Relaxed structures from a DFT study of these cases:
- an O vacancy with 2 N in place of 2 O beside it near the interface of amorphous Al2O3 on amorphous InGaZnO4
- an O vacancy near the interface of amorphous Al2O3 on amorphous InGaZnO4

They can include metastable forms and reference structures, such as a clean host or a free molecule. Learned potentials proposed many of the starting structures, and made any amorphous part.

A periodic cell (Al52Ga20In20N2O155Zn20, charge +3, net moment 1 μB), relaxed in r2SCAN:
269
Lattice="11 0 0 0 11 0 0 0 25.6374" pbc="T T T"
O 7.575 9.495 0.232
O 0.281 9.931 0.244
Ga 8.307 3.771 0.32
In 2.59 3.968 0.517
O 5.697 7.194 0.645
Zn 6.98 0.276 0.704
Zn 3.558 0.567 0.704
In 9.416 9.106 1.048
Ga 5.703 5.315 1.074
O 8.988 5.346 1.097
In 3.584 7.53 1.085
O 5.863 3.253 1.175
In 10.967 6.16 1.192
O 1.405 7.74 1.155
O 3.851 5.398 1.361
O 9.1 2.678 1.608
Zn 0.004 2.916 1.645
O 3.34 9.849 1.627
O 3.101 2.225 1.677
O 0.431 0.99 1.751
Zn 1.463 9.671 1.844
O 0.948 4.484 2.217
O 5.832 0.317 2.378
O 8.779 10.652 2.432
O 9.648 7.579 2.544
Ga 5.781 2.154 2.574
O 6.407 5.591 2.862
Zn 8.458 5.85 2.937
Ga 10.351 0.344 3.067
O 4.304 7.735 3.094
Ga 2.847 2.063 3.47
Zn 8.855 2.927 3.495
O 0.389 9.773 3.501
In 4.269 9.92 3.508
O 1.027 6.737 3.742
O 7.152 2.156 3.824
O 4.598 2.743 3.903
Zn 4.963 4.753 3.933
Ga 1.334 4.898 4.006
Ga 10.73 8.029 3.98
In 7.355 10.961 4.092
Zn 2.853 7.162 4.237
O 2.948 0.426 4.253
O 9.387 4.587 4.257
In 6.045 7.366 4.259
O 1.664 3.042 4.441
O 10.12 1.523 4.473
O 6.009 9.433 4.519
O 3.206 5.244 4.604
O 7.948 6.941 4.96
Zn 1.593 10.239 5.012
O 2.933 8.868 5.118
O 8.766 10.08 5.4
Ga 5.758 2.494 5.469
O 6.169 4.314 5.521
Zn 0.166 3.002 5.72
O 10.677 8.198 5.797
O 6.654 0.985 5.948
In 8.283 5.047 5.923
O 0.865 4.942 5.95
O 5.103 6.868 6.116
In 9.777 0.563 6.383
In 2.829 4.125 6.422
In 8.657 8.272 6.524
O 4.191 2.417 6.613
Zn 0.279 6.577 6.724
O 0.847 10.823 6.731
In 3.895 8.322 6.882
Zn 2.778 0.985 7.034
O 9.825 2.611 7.106
O 1.571 2.612 7.296
Zn 5.686 5.403 7.292
O 4.175 10.431 7.272
O 9.383 6.352 7.374
O 1.764 7.706 7.596
In 6.362 10.841 7.601
O 7.466 4.405 7.752
O 7.076 8.862 7.763
Ga 0.851 9.321 7.83
O 8.473 0.423 8.058
O 4.054 4.567 8.139
In 8.099 2.539 8.446
Ga 4.439 2.703 8.559
O 10.178 9.098 8.634
O 6.097 1.869 8.673
In 0.243 3.052 8.856
Zn 8.479 5.565 8.981
O 4.208 8.325 9.006
O 3.344 1.18 9.1
O 6.051 6.138 9.213
Ga 3.891 10.237 9.161
O 1.98 9.808 9.318
Zn 2.304 7.669 9.545
In 6.331 8.188 9.587
O 9.403 3.832 9.693
O 5.701 10.357 9.792
In 9.423 10.87 9.834
O 10.961 1.23 9.879
Zn 1.701 0.56 10.107
Ga 4.72 5.278 10.13
Ga 10.059 7.926 10.122
O 8.379 7.126 10.195
O 1.544 3.902 10.272
O 4.543 3.429 10.401
O 0.581 6.989 10.403
Zn 6.15 1.185 10.534
O 8.107 1.399 10.527
O 3.258 6.385 10.7
Ga 2.927 3.063 11.23
O 9.84 9.413 11.296
In 9.011 2.911 11.613
O 2.498 1.342 11.718
In 1.445 5.526 11.662
O 3.433 9.281 11.838
O 5.489 5.848 11.921
Zn 7.522 6.362 11.857
Ga 4.321 7.447 11.927
O 5.96 8.427 11.965
O 5.319 1.157 12.243
O 8.318 4.699 12.417
Zn 5.055 10.269 12.356
O 10.871 2.995 12.616
O 2.832 4.181 12.692
Ga 9.83 8.827 13.034
Ga 1.612 1.141 13.229
O 8.325 7.721 13.199
Ga 2.338 8.927 13.303
N 8.096 1.839 13.412
Zn 4.524 4.803 13.35
O 0.289 5.483 13.447
O 3.298 7.202 13.423
O 0.571 8.124 13.365
Ga 6.187 1.902 13.649
N 0.163 2.076 13.805
Ga 6.723 8.396 13.796
O 6.09 3.73 13.921
O 1.551 10.536 13.931
Al 7.778 4.318 14.026
O 6.297 10.149 14.082
Al 10.893 3.943 14.19
O 9.602 9.896 14.499
Al 0.568 6.808 14.563
In 9.437 0.969 14.844
O 9.251 3.732 14.922
O 7.452 5.704 15.043
O 3.141 9.096 15.077
O 5.723 7.594 15.243
O 5.452 1.441 15.349
O 4.193 5.598 15.291
Al 3.671 7.401 15.276
O 1.976 6.617 15.548
O 10.19 7.139 15.599
Al 2 10.275 15.728
Al 6.238 10.883 15.687
O 3.096 3.275 15.782
O 0.77 4.143 15.763
Al 5.844 5.734 15.894
Al 2.532 4.96 15.98
Al 9.865 8.914 15.973
O 2.162 0.948 16.163
Al 1.406 2.498 16.236
Al 8.61 6.487 16.171
O 7.897 0.234 16.251
Al 4.654 2.696 16.393
O 8.22 8.273 16.353
O 0.456 9.598 16.398
O 10.571 1.89 16.479
Al 9.619 3.427 16.767
O 5.755 4.094 16.771
O 5.524 9.723 16.799
Al 6.557 8.246 16.963
O 8.88 5.053 17.21
O 8.009 2.712 17.329
O 3.93 7.584 17.26
O 6.713 6.409 17.379
O 2.728 10.131 17.593
Al 7.237 4.25 17.71
Al 7.897 1.038 17.833
O 2.468 5.155 17.762
Al 4.178 9.237 17.84
O 4.295 1.855 17.889
O 1.565 2.565 18.065
Al 0.954 9.543 18.129
Al 2.644 0.99 18.166
Al 2.732 6.799 18.338
O 10.322 3.47 18.498
O 1.391 7.898 18.534
O 6.467 0.466 18.654
Al 10.896 1.756 18.727
Al 1.18 4.287 18.712
O 6.778 8.494 18.73
O 10.227 9.072 18.662
O 0.924 0.203 18.818
O 9.354 0.764 18.779
O 0.121 5.706 18.886
Al 7.218 6.785 19.192
Al 9.46 5.017 19.26
O 8.96 6.802 19.305
Al 10.717 7.403 19.303
O 7.477 4.715 19.379
Al 5.112 1.463 19.484
O 4.534 9.291 19.614
Al 9.473 10.263 19.725
Al 6.369 9.929 19.835
O 3.344 0.834 19.875
O 3.457 6.679 19.941
O 5.942 6.361 20.344
O 5.983 2.767 20.444
O 1.905 4.219 20.369
O 0.481 1.91 20.464
O 7.98 10.175 20.551
Al 0.994 0.184 20.758
Al 6.141 4.595 20.824
Al 4.837 7.728 20.755
O 2.054 9.73 20.834
O 5.55 0.313 20.887
O 9.793 4.683 20.972
O 0.12 7.441 21.021
Al 3.76 10.418 20.98
Al 2.963 5.458 21.107
O 10.453 10.39 21.124
O 6.203 8.75 21.445
Al 1.318 2.983 21.528
O 4.392 4.55 21.651
Al 6.599 1.631 21.84
Al 1.658 8.164 21.802
Al 0.074 5.766 21.87
O 3.616 8.258 22
O 1.847 6.279 22.191
Al 7.577 9.597 22.179
O 8.264 2.334 22.263
O 7.189 4.854 22.311
Al 8.863 4.187 22.416
O 2.717 2.445 22.517
O 1.024 0.474 22.553
O 0.478 3.993 22.667
O 3.869 10.915 22.779
Al 4.156 3.364 22.948
Al 10.609 10.251 22.912
O 6.97 0.092 23.018
O 9.065 9.078 23.011
O 5.617 2.389 23.139
O 9.786 5.935 23.115
Al 2.49 0.851 23.339
O 0.771 8.862 23.288
O 5.024 6.441 23.563
Al 4.151 7.914 23.64
Al 6.58 5.772 23.715
Al 9.285 7.462 23.789
Al 5.346 10.834 23.779
Al 8.72 1.736 23.89
O 10.012 0.544 24.201
O 9.327 3.546 24.21
O 7.579 7.178 24.197
O 5.369 9.122 24.25
Al 0.111 3.957 24.36
O 4.075 3.488 24.708
O 2.837 8.057 24.774
O 2.161 0.546 24.995
Al 5.729 2.651 25.036
Al 1.054 8.404 25.03
O 6.709 4.623 25.099
O 7.514 1.963 25.193
O 1.009 5.17 25.243
O 10.281 7.672 25.246
Al 6.567 8.236 25.213
O 5.206 0.822 25.26
O 0.602 2.595 25.359
Al 0.455 0.765 25.52

A periodic cell (Al52Ga20In20N2O155Zn20, charge +4, net moment 2 μB), relaxed in r2SCAN:
269
Lattice="11 0 0 0 11 0 0 0 25.6374" pbc="T T T"
Ga 8.27 3.736 0.105
O 7.581 9.475 0.209
O 0.282 9.909 0.224
In 2.609 3.985 0.5
O 5.72 7.194 0.643
Zn 3.512 0.578 0.709
Zn 6.87 0.169 0.755
In 9.421 9.1 1.035
Ga 5.703 5.313 1.078
In 3.614 7.553 1.073
O 1.433 7.739 1.14
O 5.814 3.238 1.161
O 9.011 5.221 1.155
In 0.031 6.157 1.234
O 3.855 5.415 1.34
Zn 0.109 2.893 1.614
O 9.147 3.021 1.619
O 3.34 9.852 1.623
O 0.285 0.977 1.694
O 3.014 2.231 1.679
Zn 1.465 9.661 1.825
O 0.957 4.478 2.237
O 5.785 0.313 2.404
O 8.75 10.639 2.419
O 9.649 7.534 2.52
Ga 5.819 2.159 2.579
O 6.415 5.581 2.858
Zn 8.441 5.864 3.011
Ga 10.328 0.295 3.089
O 4.315 7.738 3.088
Ga 2.859 2.075 3.49
O 0.386 9.75 3.481
In 4.255 9.92 3.519
Zn 8.908 2.931 3.57
O 1.036 6.728 3.698
O 7.229 2.114 3.754
O 4.624 2.73 3.902
Zn 4.984 4.753 3.957
Ga 1.346 4.894 4.024
Ga 10.731 8.002 3.967
In 7.346 10.953 4.107
O 2.918 0.418 4.229
Zn 2.861 7.157 4.226
O 9.405 4.611 4.28
In 6.036 7.371 4.279
O 10.137 1.52 4.455
O 1.67 3.044 4.464
O 5.997 9.435 4.537
O 3.219 5.241 4.603
O 7.946 6.935 4.955
Zn 1.583 10.226 5.019
O 2.929 8.86 5.11
O 8.786 10.094 5.392
Ga 5.712 2.496 5.516
O 6.187 4.295 5.523
Zn 0.198 3.015 5.767
O 10.669 8.184 5.772
O 6.635 0.995 5.928
O 0.881 4.971 5.957
In 8.3 5.048 5.957
O 5.09 6.859 6.122
In 9.778 0.584 6.392
In 2.832 4.158 6.453
In 8.665 8.284 6.528
O 4.159 2.424 6.626
O 0.848 10.833 6.732
Zn 0.284 6.598 6.751
In 3.893 8.332 6.886
Zn 2.751 0.995 7.071
O 9.81 2.633 7.091
O 1.563 2.641 7.324
Zn 5.695 5.419 7.319
O 4.163 10.442 7.272
O 9.386 6.363 7.383
O 1.761 7.733 7.6
In 6.356 10.852 7.599
O 7.07 8.867 7.748
O 7.463 4.42 7.772
Ga 0.861 9.351 7.865
O 8.467 0.435 8.053
O 4.063 4.575 8.147
In 8.098 2.551 8.463
Ga 4.432 2.714 8.582
O 10.175 9.108 8.633
O 6.092 1.88 8.662
In 0.242 3.071 8.89
Zn 8.482 5.579 9.003
O 4.211 8.336 9.005
O 3.341 1.189 9.111
O 6.056 6.152 9.227
Ga 3.895 10.245 9.167
O 1.985 9.823 9.34
Zn 2.314 7.673 9.552
In 6.338 8.204 9.591
O 9.404 3.843 9.703
O 5.712 10.368 9.773
In 9.416 10.879 9.837
O 10.964 1.227 9.861
Zn 1.704 0.57 10.141
Ga 10.067 7.94 10.131
Ga 4.738 5.29 10.163
O 8.385 7.144 10.2
O 1.55 3.919 10.291
O 4.545 3.44 10.414
O 0.588 7 10.401
Zn 6.15 1.19 10.533
O 8.107 1.418 10.516
O 3.269 6.397 10.708
Ga 2.93 3.08 11.252
O 9.846 9.428 11.301
In 9.009 2.916 11.63
O 2.502 1.359 11.737
In 1.454 5.548 11.68
O 3.439 9.293 11.841
O 5.499 5.859 11.936
Zn 7.533 6.375 11.868
Ga 4.329 7.462 11.934
O 5.968 8.439 11.96
O 5.323 1.163 12.241
O 8.321 4.707 12.424
Zn 5.053 10.279 12.38
O 10.876 2.996 12.623
O 2.837 4.2 12.708
Ga 9.835 8.838 13.041
O 8.332 7.73 13.203
Ga 1.62 1.152 13.251
Ga 2.339 8.933 13.302
N 8.098 1.834 13.413
Zn 4.531 4.814 13.365
O 3.298 7.208 13.423
O 0.573 8.127 13.363
O 0.29 5.489 13.456
Ga 6.19 1.91 13.649
N 0.164 2.083 13.818
Ga 6.729 8.401 13.799
O 6.095 3.736 13.925
O 1.548 10.537 13.928
Al 7.779 4.329 14.034
O 6.295 10.153 14.082
Al 10.893 3.949 14.197
O 9.602 9.9 14.51
Al 0.57 6.816 14.57
In 9.438 0.971 14.851
O 9.249 3.735 14.926
O 7.453 5.713 15.051
O 3.15 9.104 15.075
O 5.726 7.602 15.246
O 5.45 1.446 15.345
O 4.195 5.606 15.294
Al 3.674 7.408 15.276
O 1.98 6.625 15.552
O 10.195 7.144 15.609
Al 2.002 10.277 15.723
Al 6.235 10.889 15.685
O 3.093 3.28 15.777
O 0.765 4.148 15.774
Al 5.845 5.744 15.901
Al 2.532 4.965 15.978
Al 9.868 8.918 15.985
O 2.162 0.95 16.16
Al 1.406 2.501 16.235
Al 8.616 6.49 16.174
O 7.891 0.238 16.254
Al 4.652 2.703 16.387
O 8.223 8.275 16.36
O 0.465 9.598 16.395
O 10.571 1.89 16.489
Al 9.62 3.43 16.77
O 5.754 4.099 16.772
O 5.53 9.732 16.807
Al 6.56 8.252 16.967
O 8.879 5.056 17.216
O 8.009 2.716 17.336
O 3.939 7.591 17.264
O 6.709 6.416 17.388
O 2.731 10.133 17.595
Al 7.236 4.254 17.708
Al 7.895 1.041 17.833
O 2.475 5.156 17.761
Al 4.183 9.244 17.84
O 4.291 1.853 17.88
O 1.567 2.561 18.066
Al 0.961 9.539 18.123
Al 2.644 0.986 18.16
Al 2.741 6.8 18.335
O 10.323 3.466 18.5
O 1.398 7.896 18.532
O 10.226 9.063 18.639
O 6.467 0.471 18.671
Al 10.896 1.752 18.718
Al 1.185 4.285 18.703
O 6.787 8.502 18.739
O 0.925 0.199 18.819
O 9.351 0.759 18.778
O 0.124 5.698 18.891
Al 7.228 6.79 19.188
Al 9.464 5.01 19.266
O 8.967 6.796 19.313
Al 10.723 7.397 19.29
O 7.469 4.719 19.38
Al 5.098 1.458 19.467
O 4.548 9.304 19.621
Al 9.474 10.25 19.705
Al 6.379 9.938 19.837
O 3.368 0.813 19.871
O 3.474 6.68 19.939
O 5.95 2.792 20.412
O 1.919 4.215 20.358
O 5.959 6.381 20.357
O 0.479 1.901 20.467
O 7.989 10.171 20.555
Al 4.845 7.737 20.749
Al 0.981 0.176 20.755
Al 6.14 4.616 20.805
O 2.044 9.726 20.829
O 5.586 0.332 20.925
O 9.787 4.652 20.977
O 0.133 7.433 21.003
Al 3.745 10.392 20.985
Al 2.972 5.455 21.099
O 10.449 10.365 21.11
Al 1.32 2.986 21.513
O 6.2 8.772 21.467
O 4.399 4.549 21.661
Al 6.566 1.689 21.761
Al 1.659 8.148 21.784
Al 0.083 5.758 21.857
O 3.622 8.287 21.984
O 8.227 2.292 22.243
O 1.865 6.283 22.181
Al 7.603 9.572 22.169
O 7.182 4.821 22.301
Al 8.852 4.122 22.406
O 2.714 2.416 22.494
O 1.01 0.438 22.561
O 0.512 4.004 22.66
O 3.871 10.909 22.782
Al 4.147 3.335 22.925
Al 10.615 10.203 22.89
O 9.074 9.044 23.001
O 7.091 0.105 23.103
O 5.597 2.323 23.135
O 9.831 5.961 23.098
Al 2.476 0.835 23.334
O 0.767 8.821 23.283
O 5.044 6.478 23.55
Al 4.161 7.945 23.62
Al 6.582 5.771 23.683
Al 8.468 1.376 23.776
Al 9.31 7.446 23.788
Al 5.36 10.859 23.758
O 9.945 0.455 24.165
O 9.305 3.639 24.163
O 7.604 7.147 24.202
O 5.399 9.143 24.225
Al 0.082 3.957 24.336
O 4.065 3.464 24.686
O 2.857 8.076 24.765
O 2.132 0.549 24.993
Al 5.688 2.619 25.046
Al 1.067 8.386 25.02
O 6.682 4.63 25.084
O 7.514 1.951 25.198
Al 6.574 8.216 25.181
O 5.197 0.8 25.272
O 0.526 2.563 25.312
O 1.002 5.137 25.264
O 10.277 7.633 25.277
Al 0.396 0.743 25.464

A periodic cell (Al52Ga20In20N2O155Zn20, charge +3, net moment 1 μB), relaxed in r2SCAN:
269
Lattice="11 0 0 0 11 0 0 0 25.6374" pbc="T T T"
O 7.584 9.508 0.237
O 0.293 9.94 0.249
Ga 8.313 3.791 0.337
In 2.594 3.977 0.529
O 5.702 7.197 0.643
Zn 7.014 0.295 0.736
Zn 3.576 0.579 0.723
Ga 5.703 5.321 1.094
O 8.989 5.364 1.11
In 3.591 7.541 1.079
O 1.415 7.748 1.149
In 9.425 9.117 1.057
O 5.87 3.265 1.196
In 10.975 6.169 1.207
O 3.852 5.412 1.361
O 9.104 2.693 1.62
O 3.355 9.841 1.61
O 3.108 2.239 1.685
Zn 0.006 2.923 1.656
O 0.432 0.999 1.76
Zn 1.477 9.68 1.854
O 0.957 4.487 2.22
O 5.835 0.326 2.385
O 8.778 10.668 2.43
O 9.653 7.586 2.545
Ga 5.785 2.163 2.597
O 6.403 5.593 2.879
Zn 8.458 5.86 2.956
Ga 10.354 0.346 3.079
O 4.306 7.734 3.094
Ga 2.839 2.066 3.477
Zn 8.858 2.925 3.512
O 0.393 9.775 3.503
In 4.272 9.916 3.503
O 1.031 6.736 3.728
O 7.157 2.155 3.843
O 4.592 2.735 3.925
Zn 4.964 4.75 3.958
Ga 1.335 4.897 4.016
Ga 10.737 8.03 3.982
In 7.352 10.968 4.11
O 2.929 0.407 4.202
Zn 2.856 7.159 4.239
O 9.382 4.59 4.269
In 6.036 7.367 4.279
O 10.12 1.522 4.484
O 1.655 3.04 4.451
O 6.008 9.434 4.521
O 3.203 5.239 4.618
O 7.94 6.937 4.968
Zn 1.601 10.242 5.026
O 2.938 8.867 5.117
O 8.769 10.082 5.403
Ga 5.72 2.484 5.508
O 6.148 4.303 5.545
Zn 0.157 3.01 5.742
O 10.667 8.187 5.791
In 8.273 5.045 5.935
O 6.618 0.973 5.962
O 0.864 4.948 5.955
O 5.086 6.863 6.129
In 9.776 0.559 6.399
In 2.819 4.119 6.442
In 8.657 8.274 6.535
O 4.159 2.401 6.652
Zn 0.274 6.582 6.735
O 0.852 10.82 6.744
In 3.88 8.325 6.893
Zn 2.724 0.979 7.126
O 9.815 2.597 7.117
O 1.551 2.62 7.315
Zn 5.671 5.395 7.31
O 4.134 10.432 7.313
O 9.378 6.346 7.381
O 1.754 7.722 7.597
In 6.329 10.836 7.623
O 7.458 4.395 7.76
O 7.054 8.855 7.756
Ga 0.849 9.338 7.871
O 8.45 0.412 8.06
O 4.038 4.551 8.172
In 8.08 2.524 8.447
Ga 4.402 2.68 8.61
O 10.152 9.077 8.61
O 6.073 1.863 8.696
In 0.24 3.004 8.898
Zn 8.486 5.539 8.986
O 4.194 8.31 9.015
O 3.307 1.162 9.175
O 6.019 6.121 9.22
Ga 3.861 10.218 9.206
O 1.952 9.789 9.375
Zn 2.286 7.645 9.544
In 6.319 8.169 9.578
O 9.388 3.804 9.699
O 10.988 1.149 9.828
O 5.687 10.34 9.805
In 9.408 10.852 9.833
Ga 4.678 5.252 10.122
Ga 10.037 7.897 10.094
O 8.355 7.104 10.184
Zn 1.698 0.501 10.302
O 1.543 3.852 10.307
O 4.507 3.409 10.444
O 0.549 6.939 10.359
O 8.09 1.371 10.535
Zn 6.134 1.164 10.554
O 3.229 6.364 10.704
Ga 2.905 3.017 11.311
O 9.815 9.376 11.268
In 8.946 2.905 11.617
In 1.411 5.498 11.653
O 3.438 9.248 11.788
O 2.487 1.325 11.875
O 5.473 5.839 11.915
Zn 7.5 6.359 11.857
Ga 4.324 7.432 11.906
O 5.958 8.419 11.976
O 5.298 1.145 12.264
O 8.277 4.695 12.427
Zn 5.038 10.253 12.364
O 10.811 2.933 12.555
O 2.805 4.187 12.738
Ga 9.834 8.798 13.003
O 8.316 7.698 13.202
Ga 2.272 8.859 13.197
Zn 4.505 4.819 13.346
O 0.523 7.985 13.276
N 8.037 1.857 13.43
O 0.251 5.416 13.436
O 3.297 7.189 13.405
Ga 1.664 1.101 13.464
Ga 6.138 1.92 13.669
O 1.309 10.351 13.713
N 0.103 2.052 13.751
Ga 6.726 8.398 13.795
O 6.054 3.749 13.961
Al 7.762 4.306 14.04
O 6.298 10.151 14.086
Al 10.878 3.874 14.153
Al 0.524 6.747 14.542
O 9.542 9.875 14.455
In 9.446 0.964 14.79
O 9.245 3.726 14.932
O 3.082 9.115 15.004
O 7.45 5.692 15.067
Al 3.637 7.423 15.248
O 4.179 5.618 15.319
O 5.711 7.6 15.25
O 2.077 1.032 15.372
O 5.464 1.45 15.398
O 1.947 6.607 15.52
Al 1.891 10.284 15.531
O 10.179 7.156 15.602
O 0.783 4.106 15.735
Al 6.271 10.895 15.682
O 3.132 3.28 15.87
Al 5.838 5.731 15.899
Al 9.815 8.93 15.931
Al 2.534 4.96 15.97
O 7.931 0.242 16.25
Al 1.446 2.468 16.167
Al 8.602 6.497 16.18
O 8.194 8.279 16.358
O 0.399 9.68 16.36
O 10.605 1.868 16.496
Al 4.682 2.697 16.454
Al 9.667 3.434 16.748
O 5.774 4.094 16.808
O 5.524 9.758 16.793
Al 6.517 8.252 16.961
O 8.916 5.069 17.226
O 3.865 7.689 17.224
O 8.063 2.733 17.354
O 6.707 6.412 17.386
O 2.714 10.406 17.428
Al 7.271 4.266 17.717
Al 7.934 1.053 17.825
O 2.456 5.191 17.751
Al 4.104 9.363 17.762
O 4.298 1.853 17.962
O 1.622 2.464 17.991
Al 0.906 9.614 18.073
Al 2.716 6.852 18.311
Al 2.687 1.038 18.416
O 10.427 3.505 18.474
O 1.412 8.001 18.504
O 6.502 0.496 18.656
Al 10.922 1.757 18.702
Al 1.18 4.32 18.692
O 6.758 8.501 18.728
O 10.221 9.118 18.658
O 9.38 0.79 18.795
O 0.953 0.2 18.882
O 0.15 5.767 18.886
Al 9.484 5.065 19.244
Al 7.224 6.802 19.188
O 8.97 6.841 19.294
Al 10.722 7.459 19.299
O 7.505 4.742 19.384
Al 5.177 1.481 19.532
O 4.494 9.359 19.557
Al 9.479 10.292 19.747
Al 6.37 9.944 19.812
O 3.457 6.705 19.908
O 3.373 0.887 20.028
O 1.927 4.218 20.336
O 5.943 6.374 20.337
O 0.514 1.932 20.451
O 6.029 2.785 20.468
O 7.981 10.171 20.544
Al 4.834 7.75 20.706
Al 0.985 0.201 20.813
Al 6.162 4.616 20.833
O 5.588 0.319 20.9
O 2.058 9.764 20.88
O 9.812 4.708 20.953
O 0.128 7.482 21.013
Al 3.78 10.399 21.045
Al 2.978 5.471 21.075
O 10.441 10.42 21.157
O 6.181 8.777 21.412
Al 1.332 3.009 21.529
O 4.398 4.558 21.635
Al 1.659 8.192 21.809
Al 6.628 1.645 21.874
Al 0.08 5.798 21.857
O 3.638 8.297 21.978
O 1.86 6.299 22.155
Al 7.562 9.609 22.173
O 8.29 2.351 22.28
O 7.207 4.875 22.315
Al 8.887 4.217 22.417
O 2.72 2.475 22.535
O 1.019 0.507 22.59
O 0.481 4.02 22.66
O 3.884 10.94 22.816
Al 10.596 10.266 22.945
O 6.975 0.102 23.028
Al 4.168 3.389 22.957
O 9.05 9.09 23.015
O 9.789 5.962 23.094
O 5.631 2.415 23.151
O 0.765 8.875 23.294
Al 2.498 0.882 23.362
O 5.027 6.444 23.543
Al 4.165 7.924 23.626
Al 6.583 5.779 23.726
Al 9.284 7.477 23.795
Al 5.362 10.849 23.811
Al 8.746 1.772 23.914
O 10.012 0.556 24.227
O 9.344 3.577 24.218
O 7.582 7.184 24.206
O 5.387 9.126 24.244
Al 0.129 3.97 24.363
O 4.083 3.505 24.717
O 2.843 8.061 24.753
O 2.175 0.563 25.015
Al 1.061 8.412 25.035
Al 5.74 2.672 25.052
O 6.708 4.629 25.107
O 7.529 1.985 25.205
O 1.017 5.186 25.246
O 10.285 7.682 25.248
Al 6.578 8.247 25.225
O 5.225 0.841 25.28
O 0.61 2.606 25.361
Al 0.468 0.775 25.537
